Relaxed structures: I4/mcm W2B(001) on P6/mmm LaCu2(10-11)

3 cells of W2B(001) on 4 of LaCu2(10-11), with [010] along [11-2-3]; the film is strained by +4.3% and −4.7% in the plane and +0.5% along its normal. The learned potential PET-MAD placed the film on the substrate, for up to three pairs of terminations. DFT then relaxed up to 6 Å on each side of the interface, with the rest of the substrate held and the rest of the film rigid, and the same atoms of each slab alone.

The interface (30 B, 40 Cu, 20 La and 60 W atoms), relaxed in r2SCAN+rVV10:
150
Lattice="-2.1417 5.3449 0 -14.9916 -5.3449 0 0 0 38.4" pbc="T T F"
Cu -12.857 -3.041 7.609
Cu -8.574 -3.041 7.609
Cu -6.432 2.304 7.609
Cu -2.149 2.304 7.609
La -14.997 -5.213 7.731
La -12.855 0.132 7.731
La -8.572 0.132 7.731
La -4.289 0.132 7.731
Cu -14.999 -2.09 8.228
Cu -10.716 -2.09 8.228
Cu -6.432 -2.09 8.228
Cu -4.291 3.255 8.228
Cu -14.99 -0.136 9.814
Cu -10.707 -0.136 9.814
Cu -6.423 -0.136 9.814
Cu -2.14 -0.136 9.814
La -12.85 -2.408 10.447
La -8.567 -2.408 10.447
La -6.425 2.937 10.447
La -2.142 2.937 10.447
Cu -14.99 -4.62 10.747
Cu -12.848 0.725 10.747
Cu -8.565 0.725 10.747
Cu -4.282 0.725 10.747
Cu -14.992 -2.906 12.57
Cu -10.708 -2.906 12.57
Cu -8.567 2.439 12.57
Cu -4.283 2.439 12.57
La -14.992 0.196 13.015
La -10.708 0.196 13.015
La -6.425 0.196 13.015
La -2.142 0.196 13.015
Cu -12.85 -2.047 13.46
Cu -8.567 -2.047 13.46
Cu -6.425 3.297 13.46
Cu -2.142 3.297 13.46
Cu -12.839 -0.235 15.097
Cu -8.553 -0.176 15.08
Cu -4.347 -0.129 15.056
Cu -2.161 5.174 15.116
La -10.746 -2.613 15.683
La -8.529 2.936 15.721
La -4.323 2.903 15.658
La -14.999 -2.429 15.761
Cu -10.674 0.84 15.939
Cu -2.182 0.899 15.852
Cu -15.022 0.483 16.248
Cu -6.458 0.736 16.257
La -12.521 -0.34 17.979
La -8.835 -0.206 17.991
La -4.105 -0.165 17.951
La -0.485 0.207 18.091
Cu -10.492 2.199 18.273
Cu -6.905 2.079 18.419
Cu -2.269 2.495 18.441
Cu -12.837 -4.048 18.535
Cu -15.128 -1.283 18.74
Cu -4.643 2.563 18.829
Cu -10.883 -2.756 19.015
Cu -6.416 -1.541 18.992
W -15.919 -2.643 20.703
W -13.173 -2.563 20.659
W -13.573 0.235 20.716
W -5.923 0.813 20.672
W -3.155 0.951 20.697
W -11.226 1.949 20.723
W -8.57 1.86 20.683
W -6.28 3.7 20.695
W -3.514 3.786 20.722
W -8.202 -0.869 20.844
W -10.896 -0.765 20.759
W -16.232 0.232 20.81
B -11.157 -2.958 21.691
B -6.133 -1.3 21.712
B -1.147 0.571 21.694
B -14.718 -1.25 22.037
B -4.723 2.305 21.951
B -9.723 0.577 22.141
W -4.876 0.223 23.045
W -2.649 1.956 23.046
W -6.787 2.68 23.031
W -14.86 -3.334 23.078
W -12.646 -1.58 23.061
W -9.888 -1.542 23.094
W -7.628 0.197 23.107
W -14.569 0.878 23.056
W -11.824 0.94 23.089
W -9.556 2.663 23.089
W -4.57 4.419 23.053
W -1.81 4.447 23.087
B -14.722 -1.225 24.131
B -9.726 0.562 24.139
B -4.72 2.322 24.129
B -11.162 -3.003 24.416
B -6.139 -1.236 24.411
B -1.157 0.549 24.375
W -6.224 3.747 25.444
W -16.007 -2.716 25.455
W -13.213 -2.646 25.46
W -11.017 -0.921 25.465
W -8.217 -0.872 25.468
W -16.229 0.197 25.454
W -13.44 0.254 25.456
W -6.002 0.852 25.455
W -3.213 0.909 25.451
W -11.23 1.978 25.467
W -8.429 2.03 25.464
W -3.437 3.812 25.453
B -11.149 -3.011 26.586
B -6.152 -1.23 26.586
B -1.155 0.552 26.586
B -14.719 -1.23 26.659
B -9.722 0.552 26.659
B -4.725 2.333 26.659
W -14.862 -3.285 27.843
W -9.865 -1.504 27.843
W -4.868 0.278 27.843
W -14.579 0.829 27.842
W -9.582 2.61 27.842
W -4.585 4.392 27.842
W -12.687 -1.576 27.856
W -16.752 -0.882 27.856
W -7.689 0.206 27.856
W -11.754 0.899 27.856
W -2.692 1.987 27.856
W -6.757 2.681 27.856
B -11.147 -3.013 29.033
B -14.721 -1.23 28.992
B -6.15 -1.231 29.033
B -9.723 0.552 28.992
B -1.153 0.55 29.033
B -4.726 2.333 28.992
W -16.004 -2.747 30.207
W -13.171 -2.66 30.23
W -11.007 -0.965 30.207
W -8.174 -0.878 30.23
W -16.264 0.2 30.234
W -13.432 0.288 30.203
W -6.009 0.817 30.207
W -3.177 0.904 30.23
W -11.267 1.982 30.234
W -8.435 2.069 30.203
W -6.27 3.763 30.234
W -3.438 3.851 30.203
B -11.149 -3.013 30.947
B -14.717 -1.23 30.948
B -6.152 -1.231 30.947
B -9.72 0.551 30.948
B -1.155 0.55 30.947
B -4.723 2.333 30.948

The strained slab of I4/mcm W2B(001) alone (30 B and 60 W atoms), relaxed in r2SCAN+rVV10:
90
Lattice="-2.1417 5.3449 0 -14.9916 -5.3449 0 0 0 24" pbc="T T F"
W -15.939 -2.586 6.912
W -13.235 -2.611 6.907
W -10.942 -0.804 6.912
W -8.237 -0.83 6.907
W -16.251 0.202 6.907
W -13.546 0.178 6.912
W -5.945 0.978 6.912
W -3.24 0.952 6.907
W -11.254 1.984 6.907
W -8.549 1.959 6.912
W -3.552 3.741 6.912
W -6.257 3.765 6.907
B -11.174 -2.986 7.785
B -6.176 -1.204 7.785
B -1.179 0.577 7.785
B -14.743 -1.204 8.184
B -9.746 0.577 8.184
B -4.749 2.359 8.184
W -14.904 -3.299 9.21
W -12.669 -1.58 9.216
W -9.907 -1.518 9.21
W -7.671 0.201 9.216
W -4.91 0.264 9.21
W -14.582 0.891 9.211
W -11.82 0.953 9.217
W -2.674 1.983 9.216
W -9.584 2.672 9.211
W -6.823 2.735 9.217
W -4.587 4.454 9.211
W -1.826 4.516 9.217
B -14.743 -1.204 10.306
B -9.746 0.577 10.306
B -4.748 2.359 10.306
B -11.174 -2.986 10.547
B -6.176 -1.204 10.547
B -1.179 0.577 10.547
W -16.031 -2.685 11.607
W -13.235 -2.629 11.611
W -11.034 -0.904 11.607
W -8.238 -0.847 11.611
W -16.251 0.221 11.61
W -13.455 0.277 11.607
W -6.037 0.878 11.607
W -3.24 0.934 11.611
W -11.254 2.002 11.61
W -8.457 2.059 11.607
W -6.257 3.784 11.61
W -3.46 3.84 11.607
B -11.173 -2.986 12.736
B -6.176 -1.204 12.736
B -1.179 0.577 12.736
B -14.743 -1.204 12.809
B -9.746 0.577 12.809
B -4.748 2.359 12.809
W -14.886 -3.26 13.993
W -12.71 -1.551 14.006
W -9.889 -1.478 13.993
W -16.776 -0.857 14.006
W -7.713 0.231 14.006
W -4.892 0.303 13.993
W -14.603 0.854 13.991
W -11.778 0.925 14.006
W -2.716 2.013 14.006
W -9.606 2.636 13.991
W -6.781 2.706 14.006
W -4.608 4.417 13.991
B -14.745 -1.205 15.142
B -9.747 0.577 15.142
B -4.75 2.359 15.142
B -11.171 -2.987 15.182
B -6.174 -1.206 15.182
B -1.176 0.576 15.182
W -16.028 -2.721 16.357
W -13.195 -2.634 16.379
W -11.03 -0.94 16.357
W -8.198 -0.853 16.379
W -16.288 0.225 16.383
W -13.456 0.313 16.353
W -6.033 0.842 16.357
W -3.201 0.929 16.379
W -11.291 2.007 16.383
W -8.459 2.095 16.353
W -6.294 3.789 16.383
W -3.462 3.876 16.353
B -11.173 -2.987 17.097
B -14.741 -1.205 17.097
B -6.176 -1.206 17.097
B -9.744 0.577 17.097
B -1.179 0.576 17.097
B -4.747 2.358 17.097

The interface (30 B, 40 Cu, 20 La and 60 W atoms), relaxed in r2SCAN+rVV10:
150
Lattice="-2.1417 5.3449 0 -14.9916 -5.3449 0 0 0 38.4" pbc="T T F"
Cu -12.857 -3.041 7.445
Cu -8.574 -3.041 7.445
Cu -6.432 2.304 7.445
Cu -2.149 2.304 7.445
La -14.997 -5.213 7.567
La -12.855 0.132 7.567
La -8.572 0.132 7.567
La -4.289 0.132 7.567
Cu -14.999 -2.09 8.064
Cu -10.716 -2.09 8.064
Cu -6.432 -2.09 8.064
Cu -4.291 3.255 8.064
Cu -14.99 -0.136 9.651
Cu -10.707 -0.136 9.651
Cu -6.423 -0.136 9.651
Cu -2.14 -0.136 9.651
La -12.85 -2.408 10.283
La -8.567 -2.408 10.283
La -6.425 2.937 10.283
La -2.142 2.937 10.283
Cu -14.99 -4.62 10.583
Cu -12.848 0.725 10.583
Cu -8.565 0.725 10.583
Cu -4.282 0.725 10.583
Cu -14.992 -2.906 12.406
Cu -10.708 -2.906 12.406
Cu -8.567 2.439 12.406
Cu -4.283 2.439 12.406
La -14.992 0.196 12.851
La -10.708 0.196 12.851
La -6.425 0.196 12.851
La -2.142 0.196 12.851
Cu -12.85 -2.047 13.296
Cu -8.567 -2.047 13.296
Cu -6.425 3.297 13.296
Cu -2.142 3.297 13.296
Cu -12.808 -0.202 14.93
Cu -8.553 -0.12 14.904
Cu -4.297 -0.225 14.974
Cu -2.077 5.088 14.982
La -14.949 -2.552 15.39
La -4.247 2.83 15.508
La -10.623 -2.484 15.583
La -8.588 2.968 15.568
Cu -2.104 0.598 15.825
Cu -14.929 0.715 15.912
Cu -10.704 0.741 15.929
Cu -6.387 0.825 15.916
Cu -1.944 2.046 17.757
La -12.849 -0.363 17.881
La -8.537 0.185 17.854
La -16.963 -0.188 17.982
La -4.235 -0.214 18.002
Cu -6.569 2.21 18.154
Cu -14.757 -2.536 18.387
Cu -10.781 1.973 18.416
Cu -4.057 2.603 18.574
Cu -10.502 -1.922 18.692
Cu -12.383 -3.423 18.787
Cu -6.76 -1.89 18.858
B -10.645 0.117 19.809
B -5.559 1.909 19.916
B -15.625 -1.63 19.988
W -9.019 -1.298 20.742
W -6.874 0.358 20.711
W -12.243 1.539 20.675
W -1.907 2.126 20.688
W -7.162 3.309 20.72
W -14.021 -3.08 20.778
W -11.925 -1.414 20.82
W -14.337 -0.108 20.779
W -9.316 1.622 20.761
W -4.037 0.546 20.855
W -4.316 3.515 20.87
W -2.169 5.075 20.903
B -10.626 0.138 21.826
B -15.599 -1.703 21.904
B -7.025 -1.653 21.913
B -5.623 1.937 21.882
B -12.025 -3.445 21.99
B -2.046 0.173 22.014
W -13.572 -1.999 23.143
W -10.723 -1.909 23.116
W -8.579 -0.218 23.111
W -5.765 -0.132 23.108
W -15.456 0.391 23.143
W -12.607 0.477 23.118
W -3.592 1.587 23.145
W -0.749 1.654 23.143
W -10.465 2.169 23.101
W -7.644 2.272 23.105
W -5.496 3.977 23.161
W -2.641 4.042 23.178
B -12.02 -3.429 24.34
B -10.597 0.135 24.346
B -5.619 1.911 24.336
B -7.04 -1.651 24.352
B -15.598 -1.649 24.353
B -2.043 0.141 24.363
W -14.069 -3.096 25.524
W -11.907 -1.355 25.521
W -9.072 -1.314 25.524
W -14.301 -0.158 25.527
W -6.91 0.426 25.521
W -4.074 0.467 25.524
W -12.136 1.584 25.524
W -9.304 1.624 25.527
W -1.913 2.208 25.521
W -7.138 3.366 25.524
W -4.307 3.406 25.527
W -2.141 5.147 25.524
B -12.031 -3.43 26.677
B -15.601 -1.649 26.692
B -7.034 -1.648 26.677
B -10.604 0.132 26.692
B -2.036 0.134 26.677
B -5.607 1.914 26.692
W -13.578 -1.997 27.92
W -10.745 -1.915 27.918
W -8.581 -0.215 27.92
W -5.747 -0.134 27.918
W -15.461 0.402 27.916
W -12.627 0.483 27.921
W -3.584 1.566 27.92
W -0.75 1.648 27.918
W -10.464 2.184 27.916
W -7.63 2.265 27.921
W -5.467 3.966 27.916
W -2.633 4.046 27.921
B -12.029 -3.432 29.098
B -15.603 -1.648 29.118
B -7.032 -1.65 29.098
B -10.606 0.134 29.118
B -2.035 0.132 29.098
B -5.609 1.915 29.118
W -11.893 -1.392 30.247
W -14.312 -0.122 30.246
W -6.896 0.389 30.247
W -9.315 1.66 30.246
W -1.899 2.171 30.247
W -4.317 3.441 30.246
W -14.047 -3.028 30.274
W -9.05 -1.246 30.274
W -4.053 0.536 30.274
W -12.159 1.513 30.281
W -7.161 3.295 30.281
W -2.164 5.077 30.281
B -15.602 -1.649 31.037
B -10.605 0.133 31.037
B -5.607 1.915 31.037

The strained slab of I4/mcm W2B(001) alone (30 B and 60 W atoms), relaxed in r2SCAN+rVV10:
90
Lattice="-2.1417 5.3449 0 -14.9916 -5.3449 0 0 0 25.6" pbc="T T F"
B -15.56 -1.611 7.286
B -10.562 0.171 7.286
B -5.566 1.953 7.286
W -14.011 -3.008 8.061
W -11.878 -1.329 8.092
W -9.014 -1.227 8.061
W -14.244 -0.111 8.092
W -6.881 0.453 8.092
W -4.017 0.555 8.061
W -12.111 1.568 8.062
W -9.247 1.671 8.092
W -1.884 2.234 8.092
W -7.114 3.35 8.062
W -4.25 3.453 8.092
W -2.117 5.131 8.062
B -11.99 -3.392 9.189
B -15.56 -1.611 9.23
B -6.993 -1.611 9.189
B -10.563 0.171 9.23
B -1.996 0.171 9.188
B -5.566 1.953 9.23
W -13.526 -1.973 10.41
W -10.705 -1.882 10.41
W -8.529 -0.192 10.41
W -5.708 -0.1 10.41
W -15.417 0.442 10.411
W -12.597 0.533 10.411
W -3.531 1.59 10.41
W -0.711 1.682 10.41
W -10.419 2.223 10.411
W -7.599 2.315 10.411
W -5.422 4.005 10.411
W -2.602 4.096 10.411
B -15.56 -1.611 11.61
B -10.562 0.171 11.61
B -5.565 1.953 11.61
B -11.99 -3.393 11.652
B -6.993 -1.611 11.652
B -1.996 0.17 11.652
W -14.027 -3.059 12.799
W -11.866 -1.319 12.797
W -9.03 -1.278 12.799
W -14.26 -0.121 12.802
W -6.868 0.463 12.797
W -4.032 0.504 12.799
W -12.094 1.621 12.8
W -9.262 1.661 12.802
W -1.871 2.244 12.797
W -7.096 3.402 12.8
W -4.265 3.442 12.802
W -2.099 5.184 12.8
B -11.989 -3.393 13.952
B -15.559 -1.613 13.968
B -6.992 -1.611 13.952
B -10.562 0.169 13.968
B -1.994 0.17 13.952
B -5.565 1.951 13.968
W -13.536 -1.96 15.195
W -10.703 -1.879 15.193
W -8.539 -0.179 15.195
W -5.706 -0.097 15.193
W -15.42 0.439 15.191
W -12.585 0.52 15.197
W -3.542 1.603 15.195
W -0.708 1.685 15.193
W -10.422 2.221 15.191
W -7.588 2.301 15.197
W -5.425 4.002 15.191
W -2.591 4.083 15.197
B -11.987 -3.395 16.373
B -15.562 -1.611 16.394
B -6.99 -1.613 16.373
B -10.564 0.17 16.394
B -1.993 0.168 16.373
B -5.567 1.952 16.394
W -14.005 -2.991 17.55
W -11.851 -1.356 17.522
W -9.008 -1.21 17.55
W -14.27 -0.086 17.521
W -6.854 0.426 17.522
W -4.011 0.572 17.55
W -9.273 1.696 17.521
W -1.857 2.207 17.522
W -4.276 3.478 17.521
W -12.117 1.55 17.556
W -7.12 3.332 17.556
W -2.122 5.113 17.556
B -15.56 -1.612 18.312
B -10.563 0.17 18.312
B -5.566 1.951 18.312

The interface (30 B, 40 Cu, 20 La and 60 W atoms), relaxed in r2SCAN+rVV10:
150
Lattice="-2.1417 5.3449 0 -14.9916 -5.3449 0 0 0 35.84" pbc="T T F"
Cu -12.857 -3.041 6.511
Cu -8.574 -3.041 6.511
Cu -6.432 2.304 6.511
Cu -2.149 2.304 6.511
La -14.997 -5.213 6.633
La -12.855 0.132 6.633
La -8.572 0.132 6.633
La -4.289 0.132 6.633
Cu -14.999 -2.09 7.13
Cu -10.716 -2.09 7.13
Cu -6.432 -2.09 7.13
Cu -4.291 3.255 7.13
Cu -14.99 -0.136 8.717
Cu -10.707 -0.136 8.717
Cu -6.423 -0.136 8.717
Cu -2.14 -0.136 8.717
La -12.85 -2.408 9.349
La -8.567 -2.408 9.349
La -6.425 2.937 9.349
La -2.142 2.937 9.349
Cu -14.99 -4.62 9.649
Cu -12.848 0.725 9.649
Cu -8.565 0.725 9.649
Cu -4.282 0.725 9.649
Cu -14.992 -2.906 11.472
Cu -10.708 -2.906 11.472
Cu -8.567 2.439 11.472
Cu -4.283 2.439 11.472
La -14.992 0.196 11.917
La -10.708 0.196 11.917
La -6.425 0.196 11.917
La -2.142 0.196 11.917
Cu -12.85 -2.047 12.362
Cu -8.567 -2.047 12.362
Cu -6.425 3.297 12.362
Cu -2.142 3.297 12.362
Cu -12.842 -0.253 14.034
Cu -8.522 -0.206 14
Cu -2.172 5.187 13.994
Cu -4.284 -0.157 14.066
La -15.016 -2.461 14.565
La -10.657 -2.534 14.564
La -8.531 2.874 14.574
La -4.28 2.959 14.674
Cu -10.697 0.637 14.897
Cu -14.954 0.72 14.915
Cu -6.412 0.813 14.963
Cu -2.2 0.769 15.078
La -14.929 -5.235 16.952
Cu -12.711 -3.238 17.015
La -8.59 -0.127 16.978
Cu -10.706 1.927 16.986
La -12.747 -0.211 17.107
La -4.444 0.12 17.178
Cu -6.493 2.311 17.167
Cu -2.185 2.298 17.392
Cu -10.5 -2.448 17.726
Cu -14.816 -2.228 17.669
Cu -8.759 2.965 17.679
Cu -4.252 3.647 17.805
B -2.079 0.759 18.858
B -12.085 -2.686 18.987
B -10.643 0.843 18.988
B -5.59 2.656 19.045
B -15.643 -0.962 19.115
B -7.038 -0.892 19.117
W -8.374 -2.419 19.842
W -13.333 -4.223 19.878
W -15.805 -3.072 19.923
W -10.799 -1.163 19.933
W -12.663 1.215 19.942
W -3.564 2.221 19.928
W -7.604 3.005 19.927
W -13.619 -1.295 19.957
W -3.321 -0.64 20.016
W -8.617 0.562 19.974
W -5.821 0.629 19.97
W -2.684 4.723 19.956
B -15.646 -0.947 21.02
B -12.07 -2.697 21.14
B -7.077 -0.95 21.078
B -10.648 0.891 21.057
B -5.604 2.643 21.088
B -2.058 0.847 21.291
W -14.986 -4.85 22.297
W -10.025 -3.052 22.275
W -14.111 -2.347 22.287
W -5.049 -1.278 22.304
W -11.925 -0.629 22.308
W -9.115 -0.555 22.291
W -14.36 0.582 22.286
W -6.929 1.135 22.305
W -4.119 1.205 22.323
W -9.364 2.38 22.287
W -1.911 2.926 22.314
W -4.346 4.117 22.327
B -12.066 -2.701 23.438
B -2.057 0.854 23.408
B -7.079 -0.917 23.47
B -15.628 -0.922 23.6
B -10.638 0.87 23.576
B -5.647 2.639 23.588
W -13.369 -4.191 24.689
W -15.763 -2.994 24.694
W -8.372 -2.41 24.689
W -13.597 -1.252 24.692
W -10.766 -1.212 24.694
W -3.375 -0.628 24.689
W -8.6 0.53 24.692
W -5.769 0.57 24.694
W -12.675 1.194 24.691
W -3.603 2.311 24.692
W -7.678 2.976 24.691
W -2.68 4.758 24.691
B -15.634 -0.921 25.767
B -10.637 0.86 25.767
B -5.64 2.642 25.767
B -12.066 -2.704 25.984
B -7.069 -0.923 25.984
B -2.072 0.859 25.984
W -14.988 -4.856 27.083
W -9.991 -3.074 27.083
W -14.141 -2.33 27.082
W -4.994 -1.292 27.083
W -11.906 -0.611 27.086
W -9.144 -0.549 27.082
W -14.37 0.55 27.089
W -6.909 1.17 27.086
W -4.147 1.233 27.082
W -9.372 2.332 27.089
W -1.911 2.952 27.086
W -4.375 4.113 27.089
B -12.067 -2.704 28.091
B -7.07 -0.922 28.091
B -2.073 0.86 28.091
B -15.639 -0.922 28.542
B -10.641 0.859 28.542
B -5.644 2.641 28.542
W -13.283 -4.064 29.4
W -15.847 -3.123 29.398
W -8.285 -2.283 29.4
W -13.554 -1.328 29.391
W -10.85 -1.341 29.398
W -3.288 -0.501 29.4
W -5.853 0.44 29.398
W -8.557 0.454 29.391
W -12.724 1.265 29.388
W -3.559 2.235 29.391
W -7.727 3.047 29.388
W -2.729 4.828 29.388

The strained slab of I4/mcm W2B(001) alone (30 B and 60 W atoms), relaxed in r2SCAN+rVV10:
90
Lattice="-2.1417 5.3449 0 -14.9916 -5.3449 0 0 0 24" pbc="T T F"
B -12.053 -2.669 6.885
B -15.623 -0.887 6.891
B -7.056 -0.887 6.885
B -10.625 0.895 6.891
B -2.059 0.895 6.885
B -5.628 2.676 6.891
W -13.604 -1.239 7.623
W -8.606 0.543 7.623
W -12.644 1.246 7.622
W -3.609 2.324 7.623
W -7.647 3.028 7.622
W -2.65 4.81 7.622
W -13.346 -4.172 7.652
W -15.758 -2.947 7.652
W -8.349 -2.391 7.652
W -10.761 -1.165 7.652
W -3.352 -0.609 7.652
W -5.763 0.617 7.652
B -15.623 -0.887 8.806
B -10.625 0.895 8.806
B -5.628 2.676 8.806
B -12.053 -2.669 8.863
B -7.056 -0.887 8.863
B -2.059 0.895 8.863
W -15.013 -4.822 9.994
W -10.015 -3.04 9.994
W -14.091 -2.297 9.995
W -5.018 -1.259 9.994
W -11.902 -0.613 10.01
W -9.094 -0.515 9.995
W -14.346 0.62 10.009
W -6.904 1.169 10.01
W -4.097 1.267 9.995
W -9.349 2.402 10.009
W -1.907 2.951 10.01
W -4.352 4.183 10.009
B -12.053 -2.668 11.164
B -7.056 -0.887 11.164
B -2.059 0.895 11.164
B -15.622 -0.888 11.299
B -10.625 0.894 11.298
B -5.628 2.676 11.298
W -13.356 -4.158 12.387
W -15.75 -2.96 12.392
W -8.359 -2.377 12.387
W -13.584 -1.219 12.39
W -10.753 -1.179 12.392
W -3.362 -0.595 12.387
W -8.587 0.563 12.39
W -5.756 0.603 12.392
W -12.662 1.228 12.389
W -3.59 2.345 12.39
W -7.665 3.009 12.389
W -2.668 4.791 12.389
B -15.621 -0.888 13.465
B -10.624 0.893 13.465
B -5.627 2.675 13.465
B -12.053 -2.671 13.682
B -7.056 -0.89 13.682
B -2.059 0.892 13.682
W -14.975 -4.822 14.781
W -9.978 -3.041 14.781
W -14.129 -2.297 14.78
W -4.981 -1.259 14.781
W -11.893 -0.578 14.785
W -9.131 -0.516 14.78
W -14.357 0.583 14.788
W -6.896 1.203 14.785
W -4.134 1.266 14.78
W -9.359 2.365 14.788
W -1.898 2.985 14.785
W -4.362 4.146 14.788
B -12.054 -2.67 15.79
B -7.057 -0.889 15.79
B -2.06 0.893 15.79
B -15.626 -0.889 16.241
B -10.629 0.893 16.241
B -5.631 2.674 16.241
W -13.27 -4.031 17.099
W -15.835 -3.09 17.097
W -8.272 -2.249 17.099
W -13.541 -1.295 17.09
W -10.837 -1.308 17.097
W -3.275 -0.468 17.099
W -8.544 0.487 17.09
W -5.84 0.474 17.097
W -12.711 1.298 17.087
W -3.546 2.268 17.09
W -7.714 3.08 17.087
W -2.717 4.862 17.087
